Relaxed point defects in Cs6RbSiAs7S15 (P1)

Each is one defect in a periodic cell, named by the atoms that it adds and removes. Nearby atoms may have rearranged, and its site needn't be the most stable one. Unless it was free, the lattice is the bulk crystal's, which may come from another functional.

One As vacancy (As13Cs12Rb2S30Si2, net moment 1 μB), relaxed in r2SCAN+rVV10:
59
Lattice="-4.8191 -1.9476 9.6456 -4.1159 3.7929 -19.2692 -8.3968 -18.0061 19.2352" pbc="T T T"
Cs -4.161 1.231 -12.661
S -7.726 1.243 -11.727
S -5.85 0.127 -9.092
As -6.16 0.502 -6.802
S -7.321 -1.247 -6.234
As -9.646 -5.387 -6.13
S -4.092 -0.174 -6.053
S -7.526 -5.142 -5.305
Rb -5.157 -2.847 -4.325
Si -7.92 -5.668 -3.187
Cs -2.118 -0.716 -3.026
S -9.54 -4.659 -2.452
S -6.089 -5.154 -2.217
S -5.608 -0.622 -2.047
S -11.302 -8.285 -1.436
Cs -8.191 -9.202 -0.032
Cs -7.292 -2.943 0.423
S -3.788 -1.658 0.607
Cs -11.007 -5.496 0.815
S -7.582 -6.245 1.56
As -4.098 -1.321 2.897
Cs -11.638 -10.722 3.103
As -13.022 -14.424 3.179
S -5.157 -3.133 3.45
S -7.396 -9.124 3.587
As -7.7 -6.82 3.622
S -2.019 -1.976 3.649
S -5.611 -6.385 4.515
S -12.446 -13.645 5.103
Rb -2.911 -4.854 5.35
As -6.833 -9.535 5.766
Si -6.177 -7.229 6.415
S -12.53 -9.752 6.523
As -10.194 -9.284 6.806
S -7.59 -6.186 7.457
S -4.42 -7.388 7.625
S -9.594 -10.319 8.564
S -14 -14.457 8.991
S -10.789 -13.593 9.077
As -15.591 -16.076 9.499
As -12.017 -15.216 9.818
Cs -5.307 -4.767 10.069
Cs -9.014 -7.447 10.545
S -5.58 -7.988 11.362
Cs -9.096 -13.012 12.041
S -12.389 -14.739 12.054
As -10.953 -16.407 12.752
S -5.984 -11.245 12.842
S -10.407 -15.618 14.665
S -9.565 -12.308 15.435
Cs -13.801 -15.332 15.706
As -7.813 -10.851 16.186
S -11.914 -16.181 18.679
Cs -10.682 -12.658 18.805
S -8.61 -15.328 19.008
As -13.502 -17.864 19.153
As -9.929 -16.955 19.536
S -10.41 -16.592 21.776
Cs -11.828 -17.136 25.398
